Relaxed structures: Pnma Ni3B(011) on P4/nmm ZrSiS(001)

2 cells of Ni3B(011) on 6 of ZrSiS(001), with [100] along [110]; the film is strained by −2.5% and −4.1% in the plane and +4.3% along its normal. The learned potential PET-MAD placed the film on the substrate, for up to three pairs of terminations. DFT then relaxed up to 6 Å on each side of the interface, with the rest of the substrate held and the rest of the film rigid, and the same atoms of each slab alone.

The strained slab of Pnma Ni3B(011) alone (32 B and 96 Ni atoms), relaxed in r2SCAN+rVV10:
128
Lattice="3.5438 3.5438 0 -10.6314 10.6314 0 0 0 28" pbc="T T F"
Ni 1.318 2.426 6.817
Ni -0.801 5.624 6.817
Ni -3.998 7.742 6.817
Ni -6.117 10.94 6.817
B 1.071 5.74 7.205
B -4.115 5.87 7.204
B -4.245 11.056 7.205
B -9.43 11.186 7.204
Ni -0.739 0.991 7.346
Ni -2.909 4.136 7.345
Ni -6.054 6.307 7.346
Ni -8.224 9.452 7.345
Ni 0.564 4.163 8.191
Ni -2.538 6.377 8.192
Ni -4.751 9.479 8.191
Ni -7.854 11.692 8.192
B 2.249 2.989 8.476
B -1.363 4.692 8.476
B -3.067 8.304 8.476
B -6.679 10.008 8.476
Ni -1.465 2.754 8.771
Ni -4.672 4.862 8.77
Ni -6.78 8.07 8.771
Ni -9.987 10.177 8.77
Ni 0.729 1.925 9.223
Ni -0.299 6.212 9.222
Ni -4.587 7.241 9.223
Ni -5.615 11.527 9.222
Ni 2.112 4.118 10.111
Ni -2.492 4.829 10.111
Ni -3.203 9.434 10.11
Ni -7.808 10.145 10.111
Ni -0.266 4.036 10.497
Ni -2.411 7.208 10.497
Ni -5.581 9.351 10.497
Ni -7.727 12.524 10.497
B -0.415 2.103 10.849
B -5.731 7.419 10.849
B -0.478 7.356 10.847
B -5.794 12.672 10.848
Ni -2.322 2.603 11.144
Ni -4.522 5.72 11.144
Ni -7.638 7.918 11.144
Ni -9.837 11.036 11.144
Ni 1.153 2.668 11.933
Ni -1.043 5.787 11.93
Ni -4.163 7.984 11.933
Ni -6.358 11.103 11.93
B 0.656 4.572 12.242
B -2.946 6.286 12.238
B -4.66 9.888 12.242
B -8.261 11.602 12.238
Ni -0.958 1.194 12.592
Ni -3.115 4.354 12.59
Ni -6.274 6.51 12.592
Ni -8.431 9.67 12.59
Ni -0.879 3.572 12.99
Ni -1.941 7.813 12.989
Ni -6.195 8.888 12.99
Ni -7.257 13.129 12.989
Ni 0.496 5.74 13.855
Ni -4.111 6.437 13.852
Ni -4.82 11.056 13.855
Ni -9.427 11.753 13.852
Ni 1.283 3.5 14.253
Ni -1.875 5.656 14.254
Ni -4.032 8.815 14.253
Ni -7.191 10.971 14.254
B -2.042 3.723 14.605
B 3.214 3.665 14.603
B -7.358 9.039 14.605
B -2.102 8.981 14.603
Ni -0.828 2.027 14.92
Ni -3.946 4.228 14.923
Ni -6.143 7.343 14.92
Ni -9.261 9.543 14.923
Ni -0.465 4.287 15.688
Ni -2.662 7.402 15.685
Ni -5.781 9.603 15.688
Ni -7.978 12.718 15.685
B 0.754 2.584 15.998
B -0.96 6.186 15.998
B -4.562 7.9 15.998
B -6.276 11.502 15.998
Ni 0.577 0.654 16.35
Ni -2.574 2.818 16.351
Ni -4.739 5.97 16.35
Ni -7.89 8.133 16.351
Ni 1.745 4.119 16.748
Ni -2.496 5.196 16.75
Ni -3.571 9.434 16.748
Ni -7.811 10.512 16.75
Ni -0.416 2.733 17.594
Ni -1.108 7.357 17.595
Ni -5.731 8.049 17.594
Ni -6.424 12.673 17.595
Ni 1.831 1.953 18.002
Ni -0.33 5.111 18.004
Ni -3.484 7.269 18.002
Ni -5.645 10.427 18.004
B -3.651 5.343 18.389
B 1.597 5.275 18.387
B -3.719 10.591 18.387
B -8.966 10.659 18.389
Ni -0.27 0.515 18.654
Ni -2.435 3.666 18.655
Ni -5.586 5.831 18.654
Ni -7.75 8.982 18.655
Ni 1.017 3.679 19.498
Ni -2.056 5.922 19.5
Ni -4.298 8.994 19.498
Ni -7.371 11.238 19.5
B -0.855 4.251 19.769
B -2.628 7.795 19.767
B -6.171 9.567 19.769
B -7.944 13.111 19.767
Ni -0.992 2.312 20.087
Ni -4.233 4.387 20.088
Ni -6.308 7.628 20.087
Ni -9.549 9.703 20.088
Ni 1.185 1.412 20.4
Ni 0.212 5.753 20.4
Ni -4.131 6.728 20.4
Ni -5.104 11.069 20.4
Ni 2.755 3.761 21.168
Ni -2.139 4.182 21.169
Ni -2.561 9.077 21.168
Ni -7.455 9.497 21.169
